Relaxed surfaces of Nb3Cu2Bi2 (I4/mmm)

Miller indices refer to the conventional cell with roughly a = 3.3 Å, c = 24.9 Å. A slab's termination, or an adsorbate's site, needn't be the most stable one. Unless it was free, the lattice is the bulk crystal's, which may come from another functional.

A (001) slab (2 Bi, 2 Cu and 3 Nb atoms), relaxed in r2SCAN:
7
Lattice="3.352 0 0 0 3.352 0 0 0 24.0773" pbc="T T F"
Bi 0 0 7.407
Cu 1.676 1.676 9.102
Nb 0 0 10.515
Nb 1.676 1.676 12.039
Nb 0 0 13.563
Cu 1.676 1.676 14.976
Bi 0 0 16.67

A (001) slab with H added as an adsorbate (8 Bi, 8 Cu, 1 H and 12 Nb atoms), relaxed in r2SCAN with the first 16 atoms held:
29
Lattice="6.704 0 0 0 6.704 0 0 0 24.0773" pbc="T T F"
Bi 0 0 6.157
Bi 3.352 0 6.157
Bi 0 3.352 6.157
Bi 3.352 3.352 6.157
Cu 1.676 1.676 7.852
Cu 5.028 1.676 7.852
Cu 1.676 5.028 7.852
Cu 5.028 5.028 7.852
Nb 0 0 9.265
Nb 3.352 0 9.265
Nb 0 3.352 9.265
Nb 3.352 3.352 9.265
Nb 1.676 1.676 10.789
Nb 5.028 1.676 10.789
Nb 1.676 5.028 10.789
Nb 5.028 5.028 10.789
Nb 0.007 0.007 12.305
Nb 3.345 0.007 12.305
Nb 0.007 3.345 12.305
Nb 3.345 3.345 12.305
Cu 5.03 1.677 13.731
Cu 1.674 5.027 13.731
Cu 5.027 5.029 13.683
Cu 1.678 1.675 13.783
H 1.67 1.679 15.427
Bi 3.412 3.409 15.403
Bi 6.646 3.409 15.401
Bi 3.413 6.64 15.402
Bi 6.646 6.645 15.402

A (001) slab with H added as an adsorbate (8 Bi, 8 Cu, 1 H and 12 Nb atoms), relaxed in r2SCAN with the first 16 atoms held:
29
Lattice="6.704 0 0 0 6.704 0 0 0 24.0773" pbc="T T F"
Bi 0 0 6.157
Bi 3.352 0 6.157
Bi 0 3.352 6.157
Bi 3.352 3.352 6.157
Cu 1.676 1.676 7.852
Cu 5.028 1.676 7.852
Cu 1.676 5.028 7.852
Cu 5.028 5.028 7.852
Nb 0 0 9.265
Nb 3.352 0 9.265
Nb 0 3.352 9.265
Nb 3.352 3.352 9.265
Nb 1.676 1.676 10.789
Nb 5.028 1.676 10.789
Nb 1.676 5.028 10.789
Nb 5.028 5.028 10.789
Nb 0.023 0 12.314
Nb 3.329 0 12.314
Nb 3.375 3.352 12.294
Nb 6.682 3.352 12.294
Cu 5.028 1.627 13.72
Cu 1.676 1.74 13.701
Cu 1.676 4.964 13.701
Cu 5.028 5.077 13.72
Bi 3.376 3.352 15.402
Bi 6.68 3.352 15.402
Bi 0.048 0 15.475
Bi 3.304 0 15.475
H 5.028 0 16.589
